Relaxed point defects in YLu2N3 (P-3m1)

Each is one defect in a periodic cell, named by the atoms that it adds and removes. Nearby atoms may have rearranged, and its site needn't be the most stable one. Unless it was free, the lattice is the bulk crystal's, which may come from another functional.

One N vacancy (Lu24N35Y12), relaxed in r2SCAN:
71
Lattice="6.7737 0 -8.2977 -3.3868 5.8662 -8.2977 0 0 24.8932" pbc="T T T"
N 0.011 5.866 -12.447
Lu 3.386 3.836 -11.044
N 1.697 4.891 -9.74
N 5.085 0.976 -6.855
N -0.013 3.918 -6.86
N 3.384 3.911 -6.868
Lu -1.629 4.85 -5.552
Lu 3.394 1.95 -5.507
Lu 1.709 4.885 -5.513
N -1.698 2.943 -4.149
N 1.693 2.933 -4.149
N 5.085 2.923 -4.148
Lu 1.677 0.981 -2.785
Lu -0.007 3.916 -2.791
Lu 3.377 3.922 -2.79
Lu 5.016 1.016 -2.746
N 3.4 1.948 -1.437
N 0.003 1.955 -1.43
N -1.698 4.89 -1.442
N 1.696 4.886 -1.43
Y 0 0 0.017
Y 3.387 0 0
Y -1.693 2.933 0
Y 1.696 2.939 -0.01
Y 5.077 2.938 0.01
N 1.69 0.975 1.442
N 5.082 0.98 1.43
N 0.001 3.896 1.437
N 3.391 3.912 1.43
Lu 0.001 2.03 2.746
Lu 3.379 1.952 2.791
Lu -1.699 4.904 2.785
Lu 1.698 4.902 2.79
N 3.376 0.001 4.149
N 1.687 2.924 4.148
Lu 5.095 0.981 5.507
Lu -0.001 3.902 5.507
Lu 3.398 3.923 5.513
Lu 1.759 1.014 5.552
N 3.374 1.947 6.86
N 0.001 1.951 6.855
N -1.692 4.892 6.867
N 1.692 4.892 6.868
Y 0 0 8.281
Y 3.393 0.001 8.307
Y 1.693 2.933 8.298
Y -0.006 5.865 8.288
N 1.694 0.975 9.728
N 5.079 0.974 9.728
N 0.013 3.919 9.735
N 3.386 3.916 9.74
Lu 1.628 4.852 11.044
Lu -0.011 1.943 11.083
Lu 3.388 1.964 11.088
Lu -1.708 4.886 11.088
N 0 0 12.446
N 3.387 0 12.447
N -1.693 2.933 12.447
N 1.7 2.942 12.447
Lu 1.689 0.964 13.805
Lu 5.086 0.962 13.811
Lu 0.008 3.915 13.805
N -0.004 1.955 15.165
N 3.386 1.97 15.158
N -1.696 4.886 15.166
Y 0 0 16.595
Y -1.69 2.928 16.586
Y 1.691 2.928 16.605
N 1.691 0.981 18.026
Lu 0.01 1.944 19.386
N 0 0 20.745
